Relaxed crystal structures

Ti7N9 (C2/m), relaxed in r2SCAN:
{"group": "C2/m", "cell": {"a": 12.629, "b": 2.974, "c": 9.121, "beta": 102.71}, "sites": [["Ti", "2a", 0, 0, 0], ["Ti", "4i", 0.0135, 0, 0.3248], ["Ti", "4i", 0.6721, 0, 0.5656], ["Ti", "4i", 0.6777, 0, 0.8861], ["N", "4i", 0.5002, 0, 0.1667], ["N", "2d", 0, 0.5, 0.5], ["N", "4i", 0.1653, 0, 0.0275], ["N", "4i", 0.168, 0, 0.4151], ["N", "4i", 0.1603, 0, 0.7192]]}

Ti7N8 (P-43m), relaxed in r2SCAN:
{"group": "P-43m", "cell": {"a": 8.437}, "sites": [["Ti", "4e", 0.6262, 0.6262, 0.6262], ["Ti", "12i", 0.1182, 0.1182, 0.639], ["Ti", "12i", 0.3678, 0.3678, 0.1238], ["N", "4e", 0.8609, 0.8609, 0.8609], ["N", "4e", 0.3742, 0.3742, 0.3742], ["N", "12i", 0.1257, 0.1257, 0.3839], ["N", "12i", 0.3756, 0.3756, 0.8757]]}

Ti7N8 (P-43m), relaxed in PBEsol:
{"group": "P-43m", "cell": {"a": 8.38}, "sites": [["Ti", "4e", 0.6258, 0.6258, 0.6258], ["Ti", "12i", 0.1189, 0.1189, 0.6381], ["Ti", "12i", 0.3685, 0.3685, 0.1242], ["N", "4e", 0.8619, 0.8619, 0.8619], ["N", "4e", 0.3742, 0.3742, 0.3742], ["N", "12i", 0.1256, 0.1256, 0.3828], ["N", "12i", 0.3755, 0.3755, 0.8757]]}

Ti5N6 (C2/m), relaxed in r2SCAN:
{"group": "C2/m", "cell": {"a": 12.764, "b": 2.973, "c": 6.01, "beta": 103.01}, "sites": [["Ti", "2a", 0, 0, 0], ["Ti", "4i", 0.6546, 0, 0.3434], ["Ti", "4i", 0.6605, 0, 0.8202], ["N", "4i", 0.4979, 0, 0.2285], ["N", "4i", 0.1661, 0, 0.0855], ["N", "4i", 0.1712, 0, 0.588]]}

Ti5N6 (Cmc21), relaxed in r2SCAN:
{"group": "Cmc2_1", "cell": {"a": 8.912, "b": 5.124, "c": 9.875}, "sites": [["Ti", "8b", 0.3368, 0.3288, 0.115], ["Ti", "4a", 0, 0.3205, 0.3429], ["Ti", "8b", 0.3382, 0.3178, 0.3837], ["N", "4a", 0, 0.9779, -0.0092], ["N", "8b", 0.3255, 0.0098, -0.005], ["N", "4a", 0, 0.6809, 0.2515], ["N", "8b", 0.3245, 0.6514, 0.2531]]}
